Relaxed structures from a DFT study of the asymmetric 43.2° grain boundary (5 -8 4)/(-10 -2 1) (Σ35) in L12 Al3Sc

They can include metastable forms and reference structures, such as a clean host or a free molecule. Learned potentials proposed many of the starting structures, and made any amorphous part.

A form of the boundary (225 Al and 75 Sc atoms), relaxed in r2SCAN:
300
Lattice="9.1379 0 -0.0063 0 18.7272 -0.005 3.269 7.5491 30.8759" pbc="T T T"
Sc 0 0 0
Al 4.569 9.364 0
Al 1.828 2.232 0.197
Al 6.395 11.589 0.173
Sc 3.661 4.467 0.421
Al 8.223 13.822 0.373
Al 5.488 6.691 0.631
Al 0.909 16.05 0.585
Sc 7.316 8.919 0.815
Al 2.742 18.282 0.78
Al 4.569 1.787 1.002
Al 9.137 11.148 0.974
Al 6.394 4.011 1.233
Sc 1.832 13.376 1.162
Al 8.222 6.242 1.439
Al 3.661 15.606 1.384
Al 0.924 8.459 1.608
Sc 5.473 17.835 1.602
Al 7.299 1.328 1.812
Al 2.73 10.686 1.785
Sc 9.133 3.56 2.016
Al 4.571 12.931 1.961
Al 1.833 5.802 2.218
Al 6.406 15.172 2.188
Sc 3.669 8.023 2.445
Al 8.21 17.387 2.408
Al 0.891 0.883 2.581
Al 5.49 10.247 2.59
Al 2.744 3.124 2.8
Sc 7.302 12.489 2.77
Al 4.581 5.352 3.042
Al 9.131 14.731 2.966
Al 6.423 7.586 3.249
Sc 1.815 16.951 3.167
Al 8.258 9.814 3.397
Al 3.639 19.172 3.362
Sc 5.478 2.674 3.639
Al 0.915 12.062 3.556
Al 7.316 4.905 3.846
Al 2.735 14.279 3.75
Sc 9.177 7.136 4.046
Al 4.561 16.5 3.993
Al 6.371 18.72 4.193
Al 1.842 9.355 4.254
Sc 3.656 11.601 4.306
Al 8.185 2.194 4.404
Al 0.92 4.462 4.587
Al 5.516 13.842 4.605
Al 2.763 6.722 4.898
Sc 7.283 16.099 4.878
Sc 1.782 1.743 5.12
Al 4.629 8.937 5.079
Al 9.127 18.258 5.051
Al 6.388 11.118 5.172
Al 8.251 13.443 5.301
Al 3.641 3.983 5.441
Sc 5.474 6.207 5.636
Al 0.922 15.615 5.574
Al 7.352 8.53 5.789
Al 2.777 17.844 5.772
Sc 9.156 10.808 5.958
Al 4.486 19.979 5.958
Al 1.816 12.964 6.109
Sc 3.671 15.109 6.321
Al 6.305 3.552 6.436
Al 8.216 5.706 6.431
Al 2.769 10.084 6.723
Al 9.031 3.076 6.846
Al 4.558 12.428 6.837
Sc 7.194 19.536 6.795
Sc 1.781 5.343 7.163
Al 6.333 14.777 7.391
Al 3.688 7.656 7.492
Al 7.205 12.258 7.485
Al 8.249 16.976 7.538
Al 2.608 2.551 7.638
Al 5.293 17.392 7.572
Sc 9.725 8.226 7.78
Sc 5.706 9.91 7.946
Sc 9.122 14.231 7.921
Al 0.941 19.165 7.881
Al 6.746 7.218 8.045
Al 2.089 16.586 7.991
Al 4.793 20.217 8.573
Al 8.926 10.854 8.787
Sc 2.51 11.943 8.827
Al 7.283 2.58 8.948
Al 3.555 4.354 9.243
Al 9.901 3.514 9.256
Al 5.294 12.65 9.281
Al 6.188 5.05 9.419
Al 8.884 5.995 9.475
Sc 4.387 15.371 9.624
Al 2.43 6.814 9.732
Al 1.781 14.528 9.836
Al 7.144 16.021 9.824
Al 5.09 7.785 10.015
Al 7.889 8.688 10.127
Sc 9.755 17.203 10.129
Al 3.473 18.016 10.11
Al 1.604 9.549 10.356
Sc 6.285 18.811 10.356
Al 4.314 10.429 10.591
Al 8.981 19.895 10.596
Sc 2.63 20.673 10.747
Al 7.081 11.317 10.779
Al 5.341 2.862 11.037
Al 9.72 12.284 10.959
Sc 8.048 3.829 11.336
Al 3.491 13.139 11.302
Al 6.235 13.989 11.432
Al 1.658 4.684 11.49
Al 8.878 14.871 11.603
Sc 4.353 5.552 11.685
Al 7.073 6.469 11.78
Al 2.605 15.884 11.91
Sc 9.794 7.365 12.007
Al 5.289 16.68 12.019
Al 3.402 8.225 12.234
Al 8.017 17.582 12.243
Sc 6.15 9.091 12.448
Al 1.672 18.51 12.418
Al 8.895 10.018 12.581
Al 4.399 19.35 12.599
Sc 2.501 10.905 12.81
Al 7.126 20.261 12.821
Al 5.271 11.776 13.021
Al 9.889 21.16 13.03
Al 3.464 3.306 13.228
Sc 8.01 12.676 13.266
Al 1.616 13.594 13.419
Al 6.19 4.216 13.456
Al 8.938 5.135 13.66
Sc 4.375 14.466 13.683
Al 2.519 6.017 13.851
Al 7.118 15.353 13.857
Sc 9.861 16.27 14.034
Al 5.264 6.896 14.056
Al 7.996 7.788 14.231
Al 3.478 17.16 14.259
Al 1.591 8.677 14.43
Sc 6.218 18.028 14.424
Al 4.334 9.558 14.635
Al 8.953 18.933 14.64
Al 7.078 10.45 14.822
Sc 2.554 19.818 14.831
Al 9.847 11.35 15.021
Al 5.291 20.705 15.006
Al 3.438 12.231 15.236
Sc 8.026 21.612 15.242
Al 6.193 13.134 15.44
Al 10.762 22.498 15.429
Sc 4.36 4.656 15.639
Al 8.948 14.037 15.645
Al 7.094 5.563 15.874
Al 2.539 14.918 15.859
Sc 9.832 6.45 16.049
Al 5.308 15.818 16.058
Al 3.433 7.335 16.24
Al 8.052 16.71 16.246
Sc 6.168 8.24 16.456
Al 10.795 17.591 16.45
Al 8.908 9.108 16.621
Al 4.39 18.48 16.649
Sc 2.524 9.998 16.846
Al 7.121 19.372 16.824
Al 5.268 10.915 17.023
Al 9.867 20.251 17.029
Sc 8.011 11.802 17.198
Al 3.448 21.133 17.22
Al 6.196 22.052 17.424
Al 10.77 12.674 17.461
Sc 4.376 13.593 17.614
Al 8.922 22.962 17.652
Al 2.497 5.108 17.85
Al 7.115 14.492 17.86
Al 5.26 6.007 18.059
Sc 9.885 15.363 18.07
Al 7.986 6.918 18.281
Al 3.49 16.25 18.299
Sc 6.236 17.177 18.433
Al 10.714 7.758 18.463
Al 4.369 8.686 18.637
Al 8.984 18.043 18.646
Al 7.097 9.588 18.861
Sc 2.592 18.903 18.873
Al 9.78 10.384 18.97
Al 5.313 19.799 19.1
Sc 8.032 20.716 19.195
Al 3.508 11.397 19.277
Al 6.151 12.279 19.448
Al 10.727 21.584 19.391
Sc 4.338 22.439 19.544
Al 8.894 13.129 19.579
Al 7.045 23.406 19.843
Al 2.665 13.984 19.921
Sc 9.756 5.595 20.134
Al 5.304 14.951 20.101
Al 3.404 6.373 20.284
Al 8.071 15.839 20.289
Sc 6.101 7.457 20.524
Al 10.782 16.719 20.524
Al 8.913 8.252 20.771
Sc 2.63 9.065 20.751
Al 4.497 17.58 20.754
Al 7.296 18.483 20.865
Al 10.605 11.74 21.044
Al 5.242 10.247 21.056
Al 9.956 19.454 21.148
Sc 7.999 10.897 21.256
Al 3.501 20.273 21.406
Al 6.198 21.219 21.461
Al 7.091 13.618 21.599
Al 8.831 21.914 21.637
Al 2.484 22.754 21.624
Al 5.102 23.688 21.932
Sc 9.876 14.325 22.053
Al 3.46 15.414 22.093
Al 7.593 6.051 22.308
Al 5.64 19.05 22.835
Al 10.297 9.682 22.889
Sc 6.68 16.358 22.934
Al 11.445 7.103 22.999
Sc 3.264 12.037 22.959
Sc 2.661 18.042 23.101
Al 9.778 23.717 23.242
Al 7.092 8.876 23.308
Al 4.137 9.292 23.342
Al 5.181 14.01 23.395
Al 8.698 18.612 23.389
Al 6.053 11.491 23.489
Sc 10.605 20.925 23.718
Al 7.827 13.84 24.043
Al 3.354 23.192 24.035
Sc 5.191 6.732 24.085
Al 9.616 16.184 24.157
Al 4.169 20.562 24.449
Al 6.08 22.716 24.444
Sc 8.715 11.159 24.559
Al 10.57 13.304 24.771
Al 7.9 6.29 24.922
Sc 3.23 15.46 24.922
Al 9.609 8.424 25.108
Al 5.034 17.738 25.091
Sc 6.912 20.061 25.244
Al 11.463 10.653 25.306
Al 8.745 22.285 25.439
Al 4.135 12.825 25.579
Al 5.998 15.15 25.708
Al 3.259 8.01 25.829
Al 7.756 17.331 25.801
Sc 10.604 24.525 25.76
Sc 5.103 10.169 26.002
Al 9.623 19.546 25.982
Al 6.869 12.426 26.275
Al 11.466 21.806 26.293
Al 4.201 24.074 26.476
Sc 8.729 14.667 26.575
Al 10.544 16.913 26.626
Al 6.015 7.548 26.687
Sc 3.209 19.132 26.835
Al 7.824 9.768 26.887
Al 5.07 21.363 27.034
Al 9.651 11.989 27.13
Sc 6.907 23.594 27.241
Al 11.47 14.206 27.324
Al 8.746 7.096 27.518
Al 4.127 16.454 27.484
Al 5.962 18.682 27.631
Sc 10.571 9.317 27.713
Al 7.804 20.916 27.838
Al 3.254 11.537 27.915
Sc 5.084 13.779 28.11
Al 9.641 23.144 28.08
Al 6.896 16.021 28.29
Al 11.494 25.385 28.299
Sc 8.717 18.245 28.436
Al 4.176 8.881 28.472
Al 5.98 11.096 28.692
Al 10.553 20.466 28.663
Al 7.815 13.337 28.919
Sc 3.253 22.708 28.865
Al 9.656 15.582 29.096
Al 5.087 24.94 29.069
Sc 6.913 8.433 29.278
Al 11.462 17.809 29.272
Al 4.164 20.026 29.441
Al 8.724 10.662 29.496
Al 5.991 22.257 29.647
Sc 10.553 12.892 29.718
Al 3.249 15.12 29.906
Al 7.817 24.481 29.878
Al 9.643 7.986 30.1
Sc 5.07 17.35 30.065
Al 6.898 19.577 30.249
Al 11.477 10.218 30.295
Al 4.162 12.446 30.507
Sc 8.725 21.801 30.46
Al 5.991 14.679 30.708
Al 10.557 24.036 30.683

A form of the boundary (225 Al and 75 Sc atoms), relaxed in r2SCAN:
300
Lattice="9.1379 0 0.0001 0 18.7272 -0.0087 2.9909 7.3297 30.9728" pbc="T T T"
Sc 0 0 0
Al 4.569 9.364 0
Al 1.825 2.231 0.166
Al 6.398 11.592 0.206
Sc 3.657 4.462 0.37
Al 8.225 13.82 0.422
Al 5.485 6.696 0.575
Al 0.905 16.051 0.627
Sc 7.319 8.925 0.804
Al 2.737 18.284 0.791
Al 4.565 1.782 0.965
Al 9.138 11.149 1.014
Al 6.399 4.012 1.17
Sc 1.827 13.376 1.222
Al 8.231 6.244 1.385
Al 3.656 15.608 1.425
Al 0.921 8.46 1.6
Sc 5.472 17.84 1.611
Al 7.302 1.323 1.782
Al 2.736 10.688 1.818
Sc 9.131 3.557 1.978
Al 4.573 12.929 2.014
Al 1.827 5.801 2.183
Al 6.41 15.173 2.235
Sc 3.673 8.023 2.416
Al 8.209 17.39 2.436
Al 0.892 0.879 2.572
Al 5.496 10.257 2.613
Al 2.729 3.114 2.739
Sc 7.309 12.493 2.829
Al 4.564 5.345 2.954
Al 9.129 14.727 3.043
Al 6.435 7.601 3.187
Sc 1.812 16.951 3.205
Al 8.252 9.819 3.433
Al 3.631 19.178 3.357
Sc 5.476 2.666 3.543
Al 0.915 12.065 3.631
Al 7.335 4.888 3.774
Al 2.726 14.277 3.803
Sc 9.161 7.14 4.017
Al 4.557 16.519 4.009
Al 1.835 9.359 4.238
Al 6.365 18.728 4.192
Al 8.185 2.18 4.375
Sc 3.669 11.606 4.38
Al 0.912 4.467 4.568
Al 5.533 13.839 4.659
Al 2.733 6.752 4.866
Sc 7.267 16.111 4.915
Sc 1.773 1.767 5.103
Al 4.653 8.945 5.064
Al 9.126 18.261 5.082
Al 3.627 3.991 5.298
Al 6.408 11.136 5.265
Sc 5.497 6.243 5.447
Al 8.259 13.453 5.446
Al 0.908 15.605 5.657
Al 7.356 8.508 5.83
Al 2.767 17.888 5.806
Al 4.49 20.051 5.93
Sc 9.164 10.776 6.031
Al 6.399 3.545 6.182
Al 1.821 12.973 6.215
Sc 3.675 15.148 6.322
Al 8.234 5.729 6.388
Al 2.784 10.021 6.703
Sc 7.165 19.508 6.822
Al 9.012 3.068 6.85
Al 4.571 12.469 6.929
Sc 1.807 5.298 7.186
Al 6.361 14.743 7.431
Al 3.688 7.611 7.521
Al 2.611 2.555 7.645
Al 4.661 4.971 7.631
Al 7.231 12.274 7.634
Al 8.268 16.923 7.563
Al 5.282 17.309 7.688
Sc 9.69 8.159 7.852
Al 0.918 19.175 7.897
Al 6.582 7.037 8.047
Sc 5.74 9.865 8.042
Al 2.113 16.619 8.015
Sc 9.303 14.248 8.264
Al 4.7 20.092 8.583
Al 8.845 10.737 8.884
Sc 2.439 11.74 8.856
Al 7.143 2.598 8.96
Al 9.801 3.412 9.297
Al 5.164 12.482 9.399
Al 8.804 5.897 9.52
Al 3.301 4.2 9.577
Sc 4.196 15.18 9.571
Al 6.103 5.012 9.757
Al 2.369 6.749 9.809
Al 7.05 15.927 9.83
Al 5.028 7.685 10.117
Sc 9.656 17.168 10.117
Al 7.792 8.549 10.202
Al 3.378 17.86 10.183
Sc 6.175 18.725 10.383
Al 1.499 9.43 10.461
Al 8.846 19.827 10.588
Al 4.216 10.29 10.675
Al 6.989 11.197 10.849
Sc 2.498 20.532 10.792
Al 9.654 12.19 10.995
Al 5.218 2.753 11.122
Al 3.249 13.035 11.288
Sc 7.942 3.729 11.417
Al 6.112 13.887 11.452
Al 8.815 14.737 11.532
Al 1.511 4.59 11.598
Al 2.399 15.675 11.803
Sc 4.222 5.484 11.864
Al 6.968 6.378 11.949
Al 5.147 16.534 12
Sc 9.684 7.263 12.101
Al 7.885 17.453 12.242
Al 3.286 8.14 12.333
Al 1.539 18.381 12.437
Sc 6.045 8.991 12.543
Al 8.79 9.921 12.636
Al 4.277 19.225 12.63
Sc 2.389 10.796 12.897
Al 7.004 20.14 12.855
Al 5.143 11.683 13.039
Al 9.762 21.034 13.074
Al 3.334 3.189 13.296
Sc 7.889 12.563 13.304
Al 6.07 4.102 13.544
Al 1.479 13.455 13.49
Al 8.811 5.033 13.746
Sc 4.223 14.34 13.68
Al 6.986 15.227 13.828
Al 2.388 5.926 13.951
Sc 9.727 16.129 14.015
Al 5.148 6.811 14.168
Al 3.332 17.017 14.22
Al 7.889 7.706 14.336
Sc 6.08 17.891 14.427
Al 1.469 8.592 14.532
Al 8.823 18.796 14.641
Al 4.219 9.474 14.731
Al 6.967 10.358 14.909
Sc 2.424 19.69 14.851
Al 5.161 20.584 15.037
Al 9.718 11.241 15.101
Al 3.319 12.123 15.302
Sc 7.903 21.486 15.279
Al 6.065 13.021 15.488
Al 1.496 22.385 15.479
Sc 4.226 4.556 15.697
Al 8.81 13.92 15.674
Al 6.969 5.459 15.939
Al 2.411 14.802 15.875
Sc 9.705 6.353 16.125
Al 5.162 15.685 16.067
Al 7.91 16.569 16.246
Al 3.307 7.246 16.335
Al 10.66 17.451 16.444
Sc 6.049 8.152 16.549
Al 4.241 18.336 16.64
Al 8.797 9.026 16.756
Al 6.981 19.232 16.808
Sc 2.403 9.914 16.961
Al 9.741 20.117 17.025
Al 5.143 10.815 17.148
Al 3.318 21.01 17.23
Sc 7.906 11.702 17.296
Al 6.059 21.941 17.432
Al 10.65 12.588 17.486
Sc 4.24 13.479 17.673
Al 8.795 22.854 17.68
Al 2.367 5.008 17.902
Al 6.987 14.359 17.937
Al 5.125 5.902 18.121
Sc 9.741 15.246 18.079
Al 7.852 6.817 18.346
Al 3.34 16.122 18.34
Sc 6.084 17.052 18.434
Al 10.59 7.661 18.539
Al 8.843 17.903 18.643
Al 4.244 8.589 18.734
Sc 2.445 18.78 18.875
Al 6.983 9.508 18.976
Al 5.161 19.664 19.027
Sc 7.907 20.558 19.112
Al 9.73 10.367 19.173
Al 3.314 11.305 19.444
Al 10.618 21.452 19.378
Al 6.017 12.155 19.525
Sc 4.187 22.314 19.56
Al 8.88 13.008 19.688
Al 6.911 23.29 19.854
Al 2.476 13.853 19.981
Al 5.14 14.846 20.127
Sc 9.631 5.51 20.184
Al 7.913 15.753 20.301
Al 3.283 6.215 20.388
Al 10.63 16.613 20.515
Sc 5.954 7.318 20.593
Al 8.751 8.182 20.793
Al 4.338 17.493 20.774
Sc 2.473 8.875 20.859
Al 7.101 18.358 20.86
Al 5.079 10.116 21.146
Al 9.76 19.293 21.167
Al 6.026 21.03 21.219
Sc 7.933 10.863 21.405
Al 8.828 21.843 21.399
Al 3.325 20.145 21.456
Al 6.965 13.56 21.577
Al 2.328 22.631 21.679
Al 4.986 23.445 22.016
Sc 9.69 14.303 22.12
Al 3.284 15.306 22.092
Al 7.429 5.95 22.393
Sc 2.826 11.795 22.712
Sc 6.389 16.177 22.934
Al 5.547 19.005 22.929
Al 10.016 9.424 22.961
Al 11.211 6.867 23.079
Sc 2.44 17.884 23.124
Al 6.848 8.733 23.288
Al 4.898 13.768 23.342
Al 7.468 21.072 23.345
Al 9.518 23.488 23.331
Al 3.861 9.119 23.413
Al 5.768 11.3 23.545
Al 8.441 18.431 23.455
Sc 10.322 20.745 23.79
Al 7.558 13.574 24.047
Al 3.117 22.974 24.126
Sc 4.965 6.534 24.155
Al 9.346 16.021 24.273
Al 3.895 20.314 24.588
Sc 8.454 10.895 24.654
Al 10.308 13.07 24.761
Al 5.73 22.497 24.794
Sc 2.965 15.267 24.945
Al 7.639 5.992 25.046
Al 4.773 17.534 25.147
Al 9.362 8.155 25.17
Al 11.221 10.437 25.319
Al 3.87 12.59 25.53
Sc 6.632 19.8 25.529
Al 5.721 14.906 25.711
Al 8.502 22.052 25.678
Al 3.003 7.782 25.894
Al 7.477 17.098 25.912
Sc 10.356 24.276 25.873
Sc 4.862 9.932 26.061
Al 9.396 19.29 26.111
Al 6.596 12.204 26.317
Al 11.217 21.576 26.408
Sc 8.46 14.437 26.596
Al 3.944 23.863 26.601
Al 10.294 16.684 26.738
Al 5.764 7.314 26.784
Al 7.572 9.524 26.968
Sc 2.968 18.902 26.959
Al 9.403 11.766 27.173
Al 4.794 21.155 27.202
Al 11.214 13.978 27.345
Sc 6.653 23.377 27.433
Al 3.877 16.224 27.543
Al 8.498 6.865 27.619
Sc 10.318 9.092 27.771
Al 5.694 18.442 27.79
Al 3 11.315 27.933
Al 7.565 20.697 28.023
Sc 4.82 13.549 28.147
Al 9.4 22.928 28.237
Al 6.633 15.786 28.363
Al 11.237 25.164 28.404
Al 3.92 8.652 28.54
Sc 8.456 18.02 28.561
Al 5.719 10.869 28.741
Al 10.302 20.241 28.793
Al 7.556 13.113 28.962
Sc 2.998 22.486 28.999
Al 9.394 15.355 29.158
Al 4.827 24.719 29.194
Sc 6.657 8.203 29.366
Al 11.208 17.582 29.376
Al 8.473 10.435 29.551
Al 3.898 19.799 29.591
Sc 10.302 12.667 29.754
Al 5.73 22.03 29.806
Al 2.992 14.893 29.962
Al 7.564 24.261 30.011
Al 9.392 7.759 30.185
Sc 4.81 17.118 30.173
Al 11.224 9.991 30.35
Al 6.645 19.346 30.401
Al 3.904 12.223 30.554
Sc 8.472 21.58 30.606
Al 5.731 14.45 30.77
Al 10.305 23.812 30.81

A form of the boundary (225 Al and 75 Sc atoms), relaxed in r2SCAN:
300
Lattice="9.1379 0 -0.0068 0 18.7272 -0.0095 3.3873 7.6379 30.8703" pbc="T T T"
Sc 0 0 0
Al 4.569 9.364 0
Al 1.83 2.231 0.198
Al 6.391 11.592 0.177
Sc 3.663 4.465 0.413
Al 8.222 13.824 0.378
Al 5.49 6.688 0.622
Al 0.903 16.048 0.586
Sc 7.316 8.92 0.815
Al 2.744 18.284 0.778
Al 4.573 1.789 0.999
Al 9.136 11.152 0.98
Al 6.399 4.011 1.228
Sc 1.824 13.381 1.178
Al 8.22 6.239 1.433
Al 3.659 15.603 1.388
Al 0.92 8.456 1.601
Sc 5.478 17.835 1.603
Al 7.306 1.329 1.815
Al 2.719 10.691 1.787
Sc 9.135 3.56 2.017
Al 4.562 12.932 1.968
Al 1.832 5.798 2.214
Al 6.411 15.171 2.195
Sc 3.66 8.018 2.433
Al 8.215 17.387 2.412
Al 0.895 0.884 2.583
Al 5.474 10.249 2.574
Al 2.75 3.121 2.799
Sc 7.297 12.493 2.773
Al 4.585 5.346 3.04
Al 9.127 14.74 2.996
Sc 1.822 16.954 3.147
Al 6.418 7.582 3.24
Al 8.251 9.817 3.386
Al 3.651 19.177 3.354
Sc 5.489 2.671 3.637
Al 0.902 12.085 3.585
Al 7.318 4.9 3.849
Al 2.72 14.284 3.782
Sc 9.167 7.134 4.042
Al 4.564 16.494 3.984
Al 1.829 9.361 4.235
Al 6.384 18.722 4.201
Sc 3.632 11.605 4.317
Al 8.192 2.188 4.416
Al 0.92 4.456 4.588
Al 5.524 13.834 4.622
Al 2.758 6.703 4.879
Sc 7.28 16.115 4.875
Al 4.598 8.921 5.039
Sc 1.793 1.735 5.126
Al 6.36 11.09 5.117
Al 9.152 18.237 5.056
Al 3.651 3.977 5.442
Al 8.269 13.49 5.4
Sc 5.476 6.206 5.644
Al 0.946 15.605 5.623
Al 2.795 17.847 5.711
Al 7.338 8.526 5.774
Sc 9.149 10.795 5.933
Al 4.513 19.977 5.965
Al 1.716 13.059 6.27
Sc 3.687 15.127 6.333
Al 6.319 3.532 6.439
Al 8.215 5.702 6.441
Al 2.722 10.089 6.699
Al 9.045 3.069 6.85
Al 4.526 12.448 6.821
Sc 7.236 19.481 6.836
Sc 1.786 5.347 7.156
Al 6.344 14.749 7.343
Al 7.165 12.116 7.375
Al 3.648 7.626 7.451
Al 8.394 16.737 7.55
Al 2.636 2.559 7.641
Al 5.334 17.384 7.606
Sc 9.735 8.231 7.784
Sc 5.49 9.864 7.775
Al 0.951 19.184 7.877
Al 6.776 7.263 8.046
Al 2.31 16.781 8.011
Al 4.83 20.241 8.575
Al 8.984 10.84 8.797
Sc 2.593 11.894 8.843
Al 7.314 2.601 8.948
Al 3.607 4.386 9.213
Al 9.94 3.54 9.253
Al 5.392 12.662 9.251
Sc 8.207 13.701 9.295
Al 6.235 5.086 9.408
Al 1.747 14.556 9.397
Al 8.916 6.019 9.48
Sc 4.433 15.382 9.605
Al 2.464 6.825 9.731
Al 7.123 16.237 9.89
Al 5.133 7.822 10.01
Al 7.946 8.71 10.139
Sc 9.804 17.228 10.101
Al 3.53 18.055 10.177
Al 1.682 9.542 10.366
Sc 6.304 18.91 10.415
Al 4.419 10.455 10.603
Al 9.029 19.925 10.574
Sc 2.679 20.72 10.748
Al 7.169 11.332 10.821
Al 5.383 2.915 11.038
Al 9.9 12.261 11.034
Al 3.498 13.195 11.241
Sc 8.091 3.866 11.333
Al 1.706 4.712 11.486
Al 6.272 14.064 11.459
Sc 4.402 5.587 11.676
Al 9.01 14.961 11.66
Al 7.126 6.509 11.782
Al 2.608 15.854 11.825
Sc 9.866 7.378 12.026
Al 5.312 16.737 12.025
Al 3.473 8.26 12.24
Al 8.068 17.646 12.246
Al 1.722 18.541 12.402
Sc 6.224 9.135 12.466
Al 8.972 10.04 12.601
Al 4.442 19.405 12.614
Sc 2.574 10.938 12.817
Al 7.179 20.309 12.831
Al 5.331 11.823 13.001
Al 9.941 21.194 13.027
Al 3.512 3.352 13.23
Sc 8.086 12.729 13.248
Al 1.69 13.625 13.449
Al 6.243 4.258 13.456
Sc 4.433 14.503 13.644
Al 8.996 5.168 13.66
Al 7.171 15.406 13.846
Al 2.58 6.05 13.851
Sc 9.915 16.308 14.025
Al 5.328 6.932 14.051
Al 8.063 7.828 14.237
Al 3.522 17.188 14.224
Al 1.654 8.719 14.44
Sc 6.264 18.079 14.429
Al 4.402 9.602 14.639
Al 9.006 18.975 14.637
Al 7.15 10.5 14.835
Sc 2.609 19.855 14.828
Al 9.901 11.384 15.035
Al 5.344 20.751 15.014
Al 3.506 12.273 15.229
Sc 8.083 21.648 15.238
Al 6.251 13.175 15.438
Al 10.82 22.538 15.422
Sc 4.419 4.702 15.639
Al 8.996 14.076 15.648
Al 2.601 14.965 15.842
Al 7.158 5.599 15.863
Sc 9.893 6.495 16.049
Al 5.352 15.85 16.042
Al 3.496 7.375 16.24
Al 8.1 16.748 16.238
Sc 6.238 8.27 16.448
Al 10.848 17.63 16.436
Al 4.439 18.522 16.639
Al 8.98 9.161 16.653
Al 7.174 19.418 16.825
Sc 2.587 10.042 16.852
Al 5.331 10.943 17.03
Al 9.922 20.3 17.026
Sc 8.069 11.847 17.233
Al 3.506 21.182 17.217
Al 10.812 12.724 17.427
Al 6.259 22.091 17.42
Sc 4.416 13.62 17.629
Al 8.99 22.997 17.647
Al 2.561 5.155 17.849
Al 7.171 14.526 17.875
Al 5.323 6.041 18.046
Sc 9.929 15.411 18.06
Al 8.06 6.945 18.262
Al 3.53 16.309 18.275
Sc 6.278 17.215 18.41
Al 10.78 7.809 18.475
Al 4.434 8.703 18.63
Al 9.029 18.089 18.636
Al 7.19 9.613 18.852
Sc 2.636 18.971 18.851
Al 9.894 10.495 19.052
Al 5.376 19.84 19.094
Al 3.493 11.389 19.216
Sc 8.1 20.763 19.2
Al 6.231 12.286 19.418
Al 10.796 21.638 19.39
Sc 4.411 22.483 19.544
Al 9.004 13.155 19.635
Al 2.602 14.089 19.843
Al 7.12 23.434 19.838
Sc 9.823 5.63 20.128
Al 5.333 15.018 20.056
Al 3.473 6.425 20.302
Al 8.083 15.894 20.274
Sc 6.198 7.439 20.462
Al 10.82 16.808 20.51
Al 8.972 8.294 20.7
Al 4.556 17.639 20.737
Sc 2.698 9.122 20.776
Al 7.369 18.527 20.867
Al 5.379 10.112 20.987
Al 10.038 19.524 21.146
Sc 8.069 10.968 21.272
Al 3.586 20.331 21.397
Al 10.756 11.793 21.479
Al 6.267 21.263 21.469
Sc 4.295 12.649 21.581
Al 7.11 13.688 21.626
Al 2.562 22.809 21.624
Al 8.895 21.964 21.663
Al 5.188 23.748 21.928
Sc 9.909 14.455 22.033
Al 3.519 15.509 22.079
Al 7.672 6.109 22.301
Al 5.727 19.087 22.831
Al 10.193 9.568 22.866
Al 11.551 7.166 23
Sc 7.012 16.486 23.101
Sc 2.767 18.119 23.093
Al 9.866 23.791 23.236
Al 7.168 8.966 23.27
Al 4.109 9.612 23.327
Al 8.854 18.724 23.426
Al 6.158 11.6 23.534
Al 5.337 14.234 23.502
Sc 10.716 21.003 23.721
Sc 5.266 6.869 24.041
Al 3.457 23.28 24.027
Al 7.976 13.901 24.056
Al 9.78 16.26 24.177
Al 4.288 20.648 24.436
Al 6.183 22.817 24.438
Sc 8.815 11.223 24.543
Al 10.786 13.291 24.606
Al 7.989 6.372 24.912
Sc 3.353 15.555 24.944
Al 5.164 17.824 25.103
Al 9.707 8.502 25.166
Sc 7.026 20.144 25.233
Al 11.556 10.745 25.253
Al 8.851 22.373 25.434
Al 4.234 12.86 25.476
Al 3.35 8.112 25.82
Al 6.142 15.26 25.76
Al 7.904 17.428 25.838
Sc 10.709 24.614 25.751
Sc 5.223 10.234 26.002
Al 9.744 19.647 25.998
Al 6.978 12.515 26.255
Al 11.583 21.893 26.289
Al 4.31 24.162 26.46
Sc 8.87 14.744 26.559
Al 10.674 16.989 26.641
Al 6.119 7.627 26.675
Sc 3.335 19.216 26.835
Al 7.938 9.856 26.892
Al 5.184 21.449 27.027
Al 9.783 12.066 27.095
Sc 7.014 23.678 27.24
Al 11.6 14.265 27.292
Al 8.851 7.173 27.523
Al 4.251 16.533 27.491
Al 6.084 18.768 27.637
Sc 10.68 9.395 27.729
Al 7.917 21.003 27.837
Al 3.375 11.609 27.881
Sc 5.205 13.856 28.104
Al 9.752 23.228 28.077
Al 7.028 16.1 28.303
Al 11.607 25.466 28.294
Sc 8.842 18.331 28.443
Al 4.287 8.962 28.464
Al 6.091 11.178 28.681
Al 10.67 20.551 28.663
Al 7.94 13.418 28.909
Sc 3.367 22.789 28.859
Al 9.783 15.658 29.09
Al 5.196 25.02 29.062
Sc 7.024 8.515 29.273
Al 11.582 17.894 29.275
Al 4.282 20.11 29.443
Al 8.843 10.747 29.489
Al 6.103 22.339 29.648
Sc 10.678 12.968 29.699
Al 3.366 15.197 29.897
Al 7.929 24.561 29.878
Al 9.758 8.066 30.098
Sc 5.186 17.429 30.062
Al 11.599 10.302 30.29
Al 7.012 19.661 30.254
Al 4.28 12.526 30.499
Sc 8.84 21.884 30.464
Al 6.111 14.757 30.7
Al 10.673 24.118 30.679
